Relaxed crystal structures

OsTe2 (Pa-3), relaxed in r2SCANh:
{"group": "Pa-3", "cell": {"a": 6.418}, "sites": [["Os", "4a", 0, 0, 0], ["Te", "8c", 0.3736, 0.3736, 0.3736]]}

ReTe2 (P-1), relaxed in r2SCAN+rVV10:
{"group": "P-1", "cell": {"a": 7.047, "b": 7.216, "c": 7.476, "alpha": 84.55, "beta": 76.75, "gamma": 119.62}, "sites": [["Re", "2i", 0.191, 0.2019, -0.0035], ["Re", "2i", 0.7555, 0.1796, -0.0112], ["Te", "2i", 0.9719, 0.859, 0.2929], ["Te", "2i", 0.4789, 0.8201, 0.2551], ["Te", "2i", -0.0012, 0.3772, 0.2134], ["Te", "2i", 0.5158, 0.35, 0.185]]}

WTe2 (R3m), relaxed in r2SCAN+rVV10:
{"group": "R3m", "cell": {"a": 3.543, "c": 21.452}, "sites": [["W", "3a", 0, 0, 0], ["Te", "3a", 0, 0, 0.2496], ["Te", "3a", 0, 0, 0.4172]]}
